Relaxed structures: C2/m TiO(20-1) on P-3m1 Sb2Te(0001)

5 cells of TiO(20-1) on 8 of Sb2Te(0001), with [1-32] along [11-20]; the film is strained by +4.6% and −4.7% in the plane and +0.1% along its normal. The learned potential PET-MAD placed the film on the substrate, for up to three pairs of terminations. DFT then relaxed up to 6 Å on each side of the interface, with the rest of the substrate held and the rest of the film rigid, and the same atoms of each slab alone.

The interface (75 O, 48 Sb, 24 Te and 75 Ti atoms), relaxed in r2SCAN+rVV10:
222
Lattice="-8.6315 0 0 4.3157 -14.9501 0 0 0 43.2" pbc="T T F"
Sb -4.311 -14.947 7.433
Sb 0.004 -14.947 7.433
Sb -2.154 -11.21 7.433
Sb 2.162 -11.21 7.433
Sb -4.311 -7.472 7.433
Sb 0.004 -7.472 7.433
Sb -6.469 -3.735 7.433
Sb -2.154 -3.735 7.433
Sb -4.31 -12.451 8.948
Sb 0.005 -12.451 8.948
Sb -2.152 -8.713 8.948
Sb 2.163 -8.713 8.948
Sb -4.31 -4.976 8.948
Sb 0.005 -4.976 8.948
Sb -6.468 -1.238 8.948
Sb -2.152 -1.238 8.948
Sb -2.161 -13.707 11.25
Sb 2.154 -13.707 11.25
Sb -4.319 -9.969 11.25
Sb -0.004 -9.969 11.25
Sb -6.477 -6.232 11.25
Sb -2.162 -6.232 11.25
Sb -4.319 -2.494 11.25
Sb -0.004 -2.494 11.25
Sb -2.158 -11.213 12.764
Sb 2.158 -11.213 12.764
Sb -4.316 -7.475 12.764
Sb 0 -7.475 12.764
Sb -6.474 -3.737 12.764
Sb -2.158 -3.737 12.764
Sb -4.316 0 12.764
Sb 0 0 12.764
Te -4.316 -12.458 15.314
Te 0 -12.458 15.314
Te -2.158 -8.721 15.314
Te 2.158 -8.721 15.314
Te -4.316 -4.983 15.314
Te 0 -4.983 15.314
Te -6.474 -1.246 15.314
Te -2.158 -1.246 15.314
Sb -2.158 -13.704 17.005
Sb 2.158 -13.704 17.005
Sb -4.316 -9.967 17.005
Sb 0 -9.967 17.005
Sb -6.474 -6.229 17.005
Sb -2.158 -6.229 17.005
Sb -4.316 -2.492 17.005
Sb 0 -2.492 17.005
Te -4.149 -0.039 18.721
Te -6.482 -3.694 18.795
Te -2.165 -3.736 18.853
Te -2.261 -11.243 19.045
Te 2.19 -11.19 19.007
Te -4.392 -7.476 18.953
Te -4.225 -14.884 19.086
Te -0.032 -7.476 19.107
Sb 2.144 -8.819 20.602
Sb -2.081 -8.949 20.702
Sb -0.12 -12.779 20.805
Sb -6.182 -0.539 20.876
Sb 0.48 -4.338 21.032
Sb -1.889 -1.036 20.954
Te 2.311 -13.49 22.441
Te -0.207 -10.35 22.449
Sb -5.67 -3.91 22.398
Sb 0.417 -1.778 22.524
Te -4.169 -6.258 22.701
Te 0.787 -7.041 23.432
Te -2.615 -12.943 23.577
Te -5.112 -9.893 23.568
Te -1.659 -4.042 23.577
Te -4.273 -0.992 23.578
Ti -5.992 -5.361 24.838
Ti 1.621 -14.424 25.33
Ti -1.049 -11.48 25.441
O -2.022 -7.03 25.413
O -4.527 -3.978 25.404
Ti -0.101 -2.534 25.382
Ti -1.294 -14.467 25.527
Ti -4.052 -14.337 25.55
O 0.37 -12.884 25.508
O 3.198 -12.9 25.491
Ti 1.99 -11.32 25.549
O -2.25 -9.893 25.492
O 0.606 -9.93 25.503
Ti -3.677 -8.479 25.518
Ti -0.622 -8.394 25.545
Ti 2.113 -8.386 25.51
Ti -3.203 -5.466 25.464
Ti -0.347 -5.547 25.479
O -7.319 -4.015 25.529
Ti -2.985 -2.569 25.502
Ti -5.767 -2.398 25.493
O -7.147 -0.964 25.469
O -1.341 -0.952 25.495
Ti -3.886 -11.449 25.556
O -4.927 -6.878 25.666
Ti -2.635 -12.991 27.392
Ti -5.262 -9.977 27.405
Ti -1.768 -4.071 27.374
Ti -4.344 -1.053 27.359
O 1.58 -14.525 27.481
O -4.091 -14.409 27.54
O -1.115 -14.303 27.541
O -1.027 -11.523 27.515
O 1.931 -11.408 27.539
O -3.656 -8.509 27.548
O -0.685 -8.435 27.546
Ti 0.753 -7.048 27.499
O -3.228 -5.451 27.52
O -0.262 -5.35 27.532
O -0.134 -2.582 27.5
O -5.797 -2.462 27.511
O -2.821 -2.352 27.524
Ti 0.504 -12.827 27.646
O -3.737 -11.296 27.575
Ti -2.119 -9.824 27.626
O 2.282 -8.302 27.569
O -6.263 -5.584 27.618
Ti -7.226 -3.877 27.647
Ti -1.209 -0.87 27.627
Ti -4.739 -6.787 27.733
O -2.502 -12.89 29.513
O -5.101 -9.905 29.525
O -1.633 -3.906 29.495
O -4.216 -0.925 29.485
Ti -4.118 -14.458 29.571
Ti 1.71 -14.386 29.579
Ti 1.918 -11.466 29.569
Ti -0.903 -11.4 29.586
Ti -0.67 -8.466 29.588
Ti -3.499 -8.419 29.602
O 0.935 -6.911 29.588
Ti -3.258 -5.477 29.569
Ti -6.057 -5.362 29.631
Ti -5.845 -2.495 29.556
Ti -0.022 -2.424 29.581
Ti -1.111 -14.306 29.676
O 3.308 -12.88 29.678
Ti -3.725 -11.327 29.689
O 0.7 -9.897 29.676
Ti 2.3 -8.337 29.698
O -1.891 -6.908 29.679
Ti -0.286 -5.352 29.682
O -4.441 -3.886 29.687
Ti -2.838 -2.338 29.676
O -7.044 -0.918 29.677
Ti 0.334 -12.928 31.529
Ti -2.255 -9.938 31.529
Ti -4.845 -6.948 31.529
Ti -7.434 -3.958 31.529
Ti -1.392 -0.968 31.529
O -4.094 -14.43 31.668
O -1.16 -14.371 31.67
O 1.774 -14.291 31.665
O -3.749 -11.381 31.67
O 1.948 -11.44 31.668
O -0.815 -11.301 31.665
O -0.642 -8.45 31.668
O 2.293 -8.391 31.67
O -3.404 -8.311 31.665
O -3.231 -5.46 31.668
O -0.297 -5.401 31.67
O -5.994 -5.321 31.665
O -5.821 -2.47 31.668
O -2.886 -2.411 31.67
O 0.048 -2.331 31.665
Ti 3.386 -12.807 31.791
Ti 0.796 -9.817 31.791
Ti -1.793 -6.827 31.791
Ti -4.383 -3.837 31.791
Ti -6.972 -0.847 31.791
O 0.406 -12.868 33.642
O -2.183 -9.878 33.642
O -4.773 -6.888 33.642
O -7.362 -3.898 33.642
O -1.32 -0.908 33.642
Ti -1.179 -14.393 33.719
O -2.452 -12.882 33.749
Ti -3.769 -11.403 33.719
O -5.041 -9.892 33.749
Ti 2.273 -8.413 33.719
O 1.001 -6.902 33.749
Ti -0.316 -5.423 33.719
O -1.589 -3.912 33.749
Ti -2.906 -2.433 33.719
O -4.178 -0.922 33.749
Ti -4.046 -14.374 33.765
Ti 1.738 -14.331 33.783
Ti 1.996 -11.384 33.765
Ti -0.852 -11.341 33.783
Ti -3.441 -8.351 33.783
Ti -0.593 -8.394 33.765
Ti -6.03 -5.361 33.783
Ti -3.182 -5.404 33.765
Ti -5.772 -2.414 33.765
Ti 0.012 -2.371 33.783
Ti 3.155 -12.978 35.716
Ti -2.243 -12.681 35.73
Ti 0.566 -9.988 35.716
Ti -4.833 -9.691 35.73
Ti -2.024 -6.998 35.716
Ti 1.209 -6.701 35.73
Ti -4.613 -4.008 35.716
Ti -1.38 -3.711 35.73
Ti -7.203 -1.018 35.716
Ti -3.97 -0.721 35.73
O -1.21 -14.424 35.823
O 1.738 -14.344 35.831
O -3.882 -14.2 35.825
O -3.8 -11.434 35.823
O -0.851 -11.354 35.831
O 2.16 -11.21 35.825
O -3.441 -8.364 35.831
O 2.242 -8.444 35.823
O -0.43 -8.22 35.825
O -0.347 -5.454 35.823
O -6.03 -5.374 35.831
O -3.019 -5.23 35.825
O -2.936 -2.464 35.823
O 0.012 -2.384 35.831
O -5.609 -2.24 35.825

The strained slab of C2/m TiO(20-1) alone (75 O and 75 Ti atoms), relaxed in r2SCAN+rVV10:
150
Lattice="-8.6315 0 0 4.3157 -14.9501 0 0 0 24" pbc="T T F"
O 0.263 -13.009 6.736
O 3.248 -12.925 6.664
O -2.326 -10.019 6.736
O 0.658 -9.935 6.664
O -4.915 -7.029 6.736
O -1.931 -6.945 6.664
O -4.521 -3.955 6.664
O 1.126 -4.04 6.736
O -7.11 -0.965 6.664
O -1.463 -1.049 6.736
Ti -1.292 -14.495 7.025
Ti -3.881 -11.505 7.025
Ti 2.161 -8.515 7.025
Ti -0.428 -5.525 7.026
Ti -3.018 -2.534 7.026
Ti 1.648 -14.426 7.077
Ti -0.941 -11.436 7.077
Ti -3.531 -8.446 7.077
Ti -6.12 -5.456 7.077
Ti -0.078 -2.466 7.077
Ti -4.172 -14.486 7.164
Ti 1.87 -11.496 7.164
Ti -0.719 -8.506 7.164
Ti -3.308 -5.516 7.164
Ti -5.898 -2.526 7.164
Ti -2.64 -12.999 8.878
Ti 0.461 -12.839 8.946
Ti -5.23 -10.009 8.878
Ti -2.129 -9.849 8.946
Ti 0.812 -7.019 8.878
Ti -4.718 -6.859 8.947
Ti -1.777 -4.029 8.878
Ti -7.308 -3.869 8.946
Ti -4.367 -1.039 8.878
Ti -1.266 -0.879 8.947
O 1.564 -14.505 9.07
O -4.1 -14.426 9.083
O -1.155 -14.324 9.076
O -1.025 -11.515 9.07
O 1.942 -11.436 9.083
O -3.744 -11.334 9.076
O -3.615 -8.525 9.07
O -0.647 -8.446 9.083
O 2.298 -8.344 9.076
O -6.204 -5.535 9.07
O -3.237 -5.456 9.083
O -0.291 -5.354 9.076
O -5.826 -2.466 9.083
O -0.162 -2.545 9.07
O -2.881 -2.364 9.076
O -2.511 -12.894 11.015
O -5.101 -9.904 11.015
O 0.941 -6.914 11.015
O -1.648 -3.924 11.015
O -4.238 -0.934 11.015
Ti -4.131 -14.448 11.094
Ti 1.674 -14.394 11.107
Ti 1.912 -11.458 11.094
Ti -0.915 -11.403 11.107
Ti -0.678 -8.468 11.094
Ti -3.505 -8.414 11.107
Ti -3.267 -5.478 11.094
Ti -6.094 -5.424 11.107
Ti -5.857 -2.488 11.094
Ti -0.052 -2.433 11.107
Ti -1.169 -14.345 11.196
O 3.267 -12.902 11.167
Ti -3.758 -11.355 11.196
O 0.678 -9.912 11.167
Ti 2.284 -8.364 11.196
O -1.911 -6.922 11.167
Ti -0.306 -5.375 11.196
O -4.501 -3.932 11.167
Ti -2.895 -2.385 11.196
O -7.091 -0.942 11.167
Ti 0.301 -12.951 13.03
Ti -2.288 -9.961 13.03
Ti -4.878 -6.971 13.03
Ti -7.467 -3.981 13.03
Ti -1.425 -0.991 13.03
O -4.127 -14.453 13.169
O -1.193 -14.394 13.172
O 1.742 -14.315 13.166
O 1.915 -11.463 13.169
O -3.782 -11.404 13.172
O -0.848 -11.324 13.166
O -0.675 -8.473 13.169
O 2.26 -8.414 13.172
O -3.437 -8.334 13.166
O -3.264 -5.483 13.169
O -0.33 -5.424 13.172
O -6.027 -5.345 13.166
O -5.854 -2.493 13.169
O -2.919 -2.434 13.172
O 0.015 -2.354 13.166
Ti 3.353 -12.83 13.292
Ti 0.763 -9.84 13.292
Ti -1.826 -6.85 13.292
Ti -4.416 -3.86 13.292
Ti -7.005 -0.87 13.292
O 0.373 -12.891 15.143
O -2.216 -9.901 15.143
O -4.806 -6.911 15.143
O -7.395 -3.921 15.143
O -1.353 -0.931 15.143
Ti -1.212 -14.416 15.221
Ti -3.802 -11.426 15.221
Ti 2.24 -8.436 15.221
Ti -0.349 -5.446 15.221
Ti -2.938 -2.456 15.221
Ti -4.079 -14.397 15.266
Ti 1.705 -14.354 15.284
O -2.485 -12.905 15.251
Ti -0.884 -11.364 15.284
Ti 1.964 -11.407 15.266
O -5.074 -9.915 15.251
Ti -3.474 -8.374 15.284
Ti -0.626 -8.417 15.266
O 0.968 -6.925 15.251
Ti -6.063 -5.384 15.284
Ti -3.215 -5.427 15.266
O -1.622 -3.935 15.251
Ti -5.805 -2.437 15.266
Ti -0.021 -2.394 15.284
O -4.211 -0.945 15.251
Ti 3.122 -13.001 17.217
Ti -2.276 -12.704 17.231
Ti 0.533 -10.011 17.217
Ti -4.865 -9.714 17.231
Ti -2.057 -7.021 17.217
Ti 1.177 -6.724 17.231
Ti -4.646 -4.031 17.217
Ti -1.413 -3.734 17.231
Ti -7.236 -1.041 17.217
Ti -4.002 -0.744 17.231
O -1.243 -14.447 17.325
O 1.705 -14.367 17.332
O -3.915 -14.223 17.326
O -3.832 -11.457 17.325
O -0.884 -11.377 17.332
O 2.127 -11.233 17.326
O 2.21 -8.467 17.325
O -3.474 -8.387 17.332
O -0.462 -8.243 17.326
O -0.38 -5.477 17.325
O -6.063 -5.397 17.332
O -3.052 -5.253 17.326
O -2.969 -2.487 17.325
O -0.021 -2.407 17.332
O -5.641 -2.263 17.326

The interface (75 O, 48 Sb, 24 Te and 75 Ti atoms), relaxed in r2SCAN+rVV10:
222
Lattice="-8.6315 0 0 4.3157 -14.9501 0 0 0 40.96" pbc="T T F"
Te -4.315 -12.457 6.524
Te 0 -12.457 6.524
Te -2.158 -8.72 6.524
Te 2.158 -8.72 6.524
Te -4.315 -4.982 6.524
Te 0 -4.982 6.524
Te -6.473 -1.245 6.524
Te -2.158 -1.245 6.524
Sb -2.153 -13.7 8.203
Sb 2.163 -13.7 8.203
Sb -4.311 -9.962 8.203
Sb 0.005 -9.962 8.203
Sb -6.469 -6.225 8.203
Sb -2.153 -6.225 8.203
Sb -4.311 -2.487 8.203
Sb 0.005 -2.487 8.203
Te -4.315 -14.948 10.166
Te 0.001 -14.948 10.166
Te -2.157 -11.211 10.166
Te 2.158 -11.211 10.166
Te -4.315 -7.473 10.166
Te 0.001 -7.473 10.166
Te -6.473 -3.736 10.166
Te -2.157 -3.736 10.166
Sb -4.316 -12.458 12.085
Sb 0 -12.458 12.085
Sb -2.158 -8.721 12.085
Sb 2.158 -8.721 12.085
Sb -4.316 -4.983 12.085
Sb 0 -4.983 12.085
Sb -6.474 -1.246 12.085
Sb -2.158 -1.246 12.085
Te -2.158 -13.704 13.776
Te 2.158 -13.704 13.776
Te -4.316 -9.967 13.776
Te 0 -9.967 13.776
Te -6.474 -6.229 13.776
Te -2.158 -6.229 13.776
Te -4.316 -2.492 13.776
Te 0 -2.492 13.776
Sb -2.158 -11.213 16.327
Sb 2.158 -11.213 16.327
Sb -4.316 -7.475 16.327
Sb 0 -7.475 16.327
Sb -6.474 -3.737 16.327
Sb -2.158 -3.737 16.327
Sb -4.316 0 16.327
Sb 0 0 16.327
Sb 2.144 -8.753 17.844
Sb -4.319 -5.003 17.807
Sb -2.158 -1.243 17.818
Sb -4.323 -12.456 17.861
Sb -0.043 -12.472 17.881
Sb -2.149 -8.611 17.871
Sb 0.005 -4.947 17.896
Sb -6.459 -1.279 17.991
Sb -6.572 -6.309 19.917
Sb -2.035 -13.745 20.033
Sb -2.22 -5.909 20.049
Sb -4.208 -2.658 19.98
Sb -0.585 -9.908 20.087
Sb -0.011 -2.486 20.055
Sb 2.446 -13.328 21.061
Sb -3.616 -10.098 21.077
Sb -0.184 -7.424 21.348
Sb -4.175 -0.101 21.348
Sb -6.481 -3.854 21.361
Sb 1.974 -10.51 21.536
Sb -4.276 -7.331 21.559
Sb -8.03 -0.289 22.19
Sb -2.139 -3.123 22.266
Sb -1.218 -12.137 22.421
Ti 3.188 -13.633 23.972
Ti -2.842 -10.603 24.02
O -1.547 -9.048 24.025
O 1.001 -6.035 24.004
Ti 0.342 -13.672 24.063
O -4.164 -12.118 24.07
Ti 0.083 -10.354 24.08
Ti -6.052 -7.459 24.094
O -1.991 -6.066 24.085
Ti -3.599 -4.604 24.143
O -5.079 -3.086 24.109
Ti -2.672 -13.566 24.226
Ti 2.963 -10.706 24.158
Ti -3.139 -7.661 24.216
Ti -0.646 -4.608 24.196
Ti -6.607 -1.653 24.245
Ti -3.734 -1.631 24.163
Ti -0.928 -1.575 24.215
O -2.422 -0.148 24.169
O 1.632 -12.168 24.3
O -4.473 -9.143 24.278
Ti -0.335 -7.489 24.26
Ti -6.405 -4.539 24.257
O 0.655 -3.089 24.308
O -5.335 -0.143 24.373
Ti -1.411 -11.958 26.012
Ti 1.187 -9.006 26.046
Ti -4.929 -6.036 26.044
Ti -2.346 -3.036 26.043
Ti -4.071 -14.946 26.115
O 0.121 -10.7 26.145
O 3.171 -13.575 26.186
O 0.186 -13.467 26.186
O -2.851 -10.59 26.156
O 2.796 -10.513 26.213
O -5.936 -7.747 26.177
O -0.258 -7.59 26.246
O -3.264 -7.519 26.233
Ti -1.75 -6.218 26.2
O -3.409 -4.739 26.207
O -0.71 -4.501 26.222
O -3.772 -1.631 26.21
O -2.502 -13.683 26.255
O -6.361 -4.616 26.261
O -0.798 -1.735 26.255
O -6.731 -1.507 26.258
Ti 1.735 -12.223 26.369
Ti -4.316 -9.228 26.378
Ti 0.81 -3.197 26.402
Ti -5.202 -0.208 26.44
O -1.286 -12.108 28.154
Ti -2.898 -10.56 28.235
O 1.302 -9.131 28.183
O -4.736 -6.144 28.179
O -2.175 -3.153 28.173
O -8.208 -0.153 28.216
Ti 0.328 -13.599 28.278
Ti 3.138 -13.548 28.258
Ti 0.077 -10.687 28.35
Ti 2.905 -10.619 28.283
O -1.525 -9.132 28.347
Ti -3.116 -7.62 28.282
Ti -0.309 -7.576 28.268
Ti -0.586 -4.656 28.281
Ti -6.378 -4.575 28.272
Ti -6.604 -1.652 28.303
Ti -3.777 -1.58 28.257
Ti -2.517 -13.667 28.365
O -4.121 -12.118 28.358
Ti -5.951 -7.711 28.364
O 1.048 -6.147 28.353
Ti -3.403 -4.696 28.367
O -4.993 -3.152 28.363
Ti -0.802 -1.721 28.374
O -2.394 -0.163 28.361
Ti 1.539 -12.072 30.209
Ti -4.503 -9.082 30.209
Ti -1.914 -6.092 30.209
Ti 0.676 -3.102 30.209
Ti -5.366 -0.112 30.209
O 0.39 -13.699 30.345
O 3.152 -13.56 30.348
O 2.979 -10.709 30.345
O -2.89 -10.57 30.348
O -3.063 -7.719 30.345
O -0.3 -7.58 30.348
O -0.473 -4.729 30.345
O -6.342 -4.59 30.348
O -6.516 -1.739 30.345
O -3.753 -1.6 30.348
O -2.545 -13.619 30.35
O 0.045 -10.629 30.35
O -5.997 -7.639 30.35
O -3.408 -4.649 30.35
O -0.818 -1.659 30.35
Ti -4.041 -12.193 30.471
Ti -1.452 -9.203 30.471
Ti 1.138 -6.213 30.471
Ti -4.904 -3.223 30.471
Ti -2.315 -0.233 30.471
O 1.611 -12.132 32.322
O -4.431 -9.142 32.322
O -1.842 -6.152 32.322
O 0.748 -3.162 32.322
O -5.294 -0.172 32.322
Ti -2.564 -13.597 32.399
Ti 3.201 -13.616 32.445
O -1.247 -12.118 32.429
Ti -2.841 -10.626 32.445
Ti 0.025 -10.607 32.399
O 1.342 -9.128 32.429
Ti -6.017 -7.617 32.399
Ti -0.252 -7.636 32.445
O -4.7 -6.138 32.429
Ti -6.294 -4.646 32.445
Ti -3.427 -4.627 32.399
O -2.111 -3.148 32.429
Ti -3.704 -1.656 32.445
Ti -0.838 -1.637 32.399
O -8.152 -0.158 32.429
Ti 0.353 -13.659 32.463
Ti 2.942 -10.669 32.463
Ti -3.1 -7.679 32.463
Ti -0.51 -4.689 32.463
Ti -6.552 -1.699 32.463
Ti -1.039 -12.319 34.41
Ti -4.272 -12.022 34.395
Ti 1.551 -9.329 34.41
Ti -1.682 -9.032 34.395
Ti -4.491 -6.339 34.41
Ti 0.907 -6.042 34.395
Ti -1.902 -3.349 34.41
Ti -5.135 -3.052 34.395
Ti -7.944 -0.359 34.41
Ti -2.546 -0.062 34.395
O 3.364 -13.79 34.505
O -2.595 -13.566 34.503
O 0.353 -13.646 34.511
O -2.678 -10.8 34.505
O 2.943 -10.656 34.511
O -0.006 -10.576 34.503
O -0.088 -7.81 34.505
O -3.099 -7.666 34.511
O -6.048 -7.586 34.503
O -6.13 -4.82 34.505
O -0.51 -4.676 34.511
O -3.458 -4.596 34.503
O -3.541 -1.83 34.505
O -6.552 -1.686 34.511
O -0.869 -1.606 34.503

The interface (75 O, 48 Sb, 24 Te and 75 Ti atoms), relaxed in r2SCAN+rVV10:
222
Lattice="-8.6315 0 0 4.3157 -14.9501 0 0 0 43.2" pbc="T T F"
Sb -4.311 -14.947 7.25
Sb 0.004 -14.947 7.25
Sb -2.154 -11.21 7.25
Sb 2.162 -11.21 7.25
Sb -4.311 -7.472 7.25
Sb 0.004 -7.472 7.25
Sb -6.469 -3.735 7.25
Sb -2.154 -3.735 7.25
Sb -4.31 -12.451 8.766
Sb 0.005 -12.451 8.766
Sb -2.152 -8.713 8.766
Sb 2.163 -8.713 8.766
Sb -4.31 -4.976 8.766
Sb 0.005 -4.976 8.766
Sb -6.468 -1.238 8.766
Sb -2.152 -1.238 8.766
Sb -2.161 -13.707 11.068
Sb 2.154 -13.707 11.068
Sb -4.319 -9.969 11.068
Sb -0.004 -9.969 11.068
Sb -6.477 -6.232 11.068
Sb -2.162 -6.232 11.068
Sb -4.319 -2.494 11.068
Sb -0.004 -2.494 11.068
Sb -2.158 -11.213 12.581
Sb 2.158 -11.213 12.581
Sb -4.316 -7.475 12.581
Sb 0 -7.475 12.581
Sb -6.474 -3.737 12.581
Sb -2.158 -3.737 12.581
Sb -4.316 0 12.581
Sb 0 0 12.581
Te -4.316 -12.458 15.132
Te 0 -12.458 15.132
Te -2.158 -8.721 15.132
Te 2.158 -8.721 15.132
Te -4.316 -4.983 15.132
Te 0 -4.983 15.132
Te -6.474 -1.246 15.132
Te -2.158 -1.246 15.132
Sb -2.158 -13.704 16.823
Sb 2.158 -13.704 16.823
Sb -4.316 -9.967 16.823
Sb 0 -9.967 16.823
Sb -6.474 -6.229 16.823
Sb -2.158 -6.229 16.823
Sb -4.316 -2.492 16.823
Sb 0 -2.492 16.823
Te -2.136 -3.762 18.743
Te -4.269 -14.942 18.849
Te -4.337 -7.49 18.77
Te -0.06 -7.498 18.762
Te -6.498 -3.741 18.784
Te 0.008 -14.932 18.88
Te -2.13 -11.232 18.869
Te 2.156 -11.224 18.866
Sb -6.459 -1.241 20.649
Sb -0.071 -12.496 20.653
Sb 2.139 -8.736 20.693
Sb -4.273 -4.996 20.685
Sb 0.022 -4.956 20.662
Sb -2.106 -1.314 20.748
Sb -4.371 -12.559 20.793
Sb -2.21 -8.667 20.753
Te -2.145 -13.746 22.432
Te -4.469 -9.851 22.45
Te -2.246 -6.19 22.409
Te -6.414 -6.12 22.369
Te -4.199 -2.557 22.393
Te 0.006 -2.599 22.389
Te 2.312 -13.921 22.483
Te -0.024 -9.761 22.465
Ti -6.214 -5.769 25.228
Ti -3.648 -2.74 25.228
Ti 3.253 -14.678 25.28
O -3.769 -13.497 25.3
O -4.045 -10.465 25.346
Ti -5.431 -9.086 25.259
Ti -0.118 -8.76 25.263
O -1.501 -7.458 25.276
O 1.448 -7.545 25.275
O -4.507 -7.302 25.311
Ti -2.908 -6.064 25.297
O -4.57 -4.567 25.291
O 1.064 -4.422 25.255
O -1.922 -4.265 25.317
Ti -0.344 -3.041 25.278
O -2.036 -1.539 25.29
O -5.02 -1.407 25.287
O -8.004 -1.254 25.326
Ti -6.415 -0.051 25.342
O 1.893 -13.349 25.385
O -1.081 -13.238 25.397
Ti -2.704 -11.81 25.357
O -1.101 -10.563 25.373
O 1.583 -10.246 25.372
Ti 0.504 -11.982 25.486
O 3.483 -14.902 27.332
O 0.066 -8.914 27.311
Ti -4.407 -7.472 27.346
Ti -1.554 -7.37 27.297
Ti 1.367 -7.422 27.338
O -5.982 -5.929 27.295
Ti -1.791 -4.436 27.344
Ti 1.046 -4.387 27.282
O -3.401 -2.948 27.282
Ti -5.009 -1.402 27.306
Ti -0.95 -13.451 27.407
Ti -3.814 -13.44 27.366
Ti 1.897 -13.342 27.377
O -2.538 -11.906 27.372
Ti -1.162 -10.473 27.411
Ti -4.125 -10.362 27.351
Ti 1.713 -10.377 27.39
Ti -4.643 -4.491 27.351
Ti -7.864 -1.472 27.352
Ti -2.079 -1.476 27.358
O 0.653 -14.906 27.518
O 3.263 -11.901 27.526
O -2.773 -8.927 27.512
O -0.21 -5.918 27.491
O -6.245 -2.949 27.495
Ti -2.341 -14.854 29.312
Ti 0.27 -11.856 29.299
Ti -5.783 -8.848 29.317
Ti -3.195 -5.87 29.293
Ti -0.611 -2.882 29.305
O -3.791 -13.441 29.444
O -4.271 -7.556 29.446
O 1.393 -7.442 29.43
O -1.685 -4.569 29.444
O -4.646 -4.466 29.428
O -7.73 -1.589 29.445
O -2.069 -1.482 29.434
O -0.821 -13.547 29.475
O 1.873 -13.319 29.48
O 1.775 -10.538 29.467
O -1.182 -10.436 29.454
O -4.158 -10.324 29.478
O -1.581 -7.327 29.452
O 1.008 -4.347 29.45
O -5.037 -1.366 29.459
Ti 3.408 -12.03 29.645
Ti -2.635 -9.033 29.637
Ti -0.049 -6.05 29.626
Ti -6.092 -3.072 29.625
Ti -3.509 -0.082 29.637
Ti -3.776 -13.424 31.449
O 0.405 -11.96 31.434
Ti -1.186 -10.434 31.449
O -5.637 -8.97 31.434
Ti 1.403 -7.444 31.449
O -3.048 -5.98 31.434
Ti -4.639 -4.454 31.449
O -0.458 -2.99 31.434
Ti -2.049 -1.464 31.449
O -6.5 0 31.434
Ti 2.008 -13.46 31.525
Ti -4.034 -10.47 31.525
Ti -1.445 -7.48 31.525
Ti 1.145 -4.49 31.525
Ti -4.898 -1.5 31.525
Ti -0.848 -13.49 31.552
O -2.44 -11.965 31.579
Ti 1.741 -10.5 31.552
O 0.15 -8.975 31.579
Ti -4.301 -7.51 31.552
O -5.892 -5.985 31.579
Ti -1.712 -4.52 31.552
O -3.303 -2.995 31.579
Ti -7.754 -1.53 31.552
O -0.713 -0.005 31.579
O -0.882 -13.456 33.558
O 2.05 -13.515 33.566
O -3.801 -13.393 33.575
O -3.992 -10.525 33.566
O 1.707 -10.466 33.558
O -1.211 -10.403 33.575
O -4.335 -7.476 33.558
O -1.403 -7.535 33.566
O 1.378 -7.413 33.575
O -1.745 -4.486 33.558
O 1.187 -4.545 33.566
O -4.664 -4.423 33.575
O -4.856 -1.554 33.566
O -7.787 -1.496 33.558
O -2.074 -1.433 33.575
Ti 0.643 -14.91 33.656
Ti -2.381 -12.012 33.717
Ti 3.233 -11.919 33.656
Ti 0.209 -9.022 33.717
Ti -2.809 -8.93 33.656
Ti -5.833 -6.032 33.717
Ti -0.22 -5.939 33.656
Ti -3.244 -3.042 33.717
Ti -6.262 -2.949 33.656
Ti -0.654 -0.052 33.717
Ti -0.852 -13.474 35.465
Ti 1.737 -10.484 35.465
Ti -4.305 -7.494 35.465
Ti -1.715 -4.504 35.465
Ti -7.758 -1.514 35.465
Ti -3.713 -13.502 35.63
Ti 1.961 -13.423 35.567
Ti -1.123 -10.512 35.63
Ti -4.081 -10.433 35.567
Ti 1.466 -7.522 35.63
Ti -1.492 -7.443 35.567
Ti -4.576 -4.532 35.63
Ti 1.098 -4.453 35.567
Ti -4.944 -1.463 35.567
Ti -1.986 -1.542 35.63
O 3.337 -11.998 35.882
O -2.705 -9.008 35.882
O -0.116 -6.018 35.882
O -6.158 -3.028 35.882
O -3.569 -0.038 35.882
O -2.203 -14.926 35.962
O 0.387 -11.936 35.962
O -5.656 -8.946 35.962
O -3.066 -5.956 35.962
O -0.477 -2.966 35.962
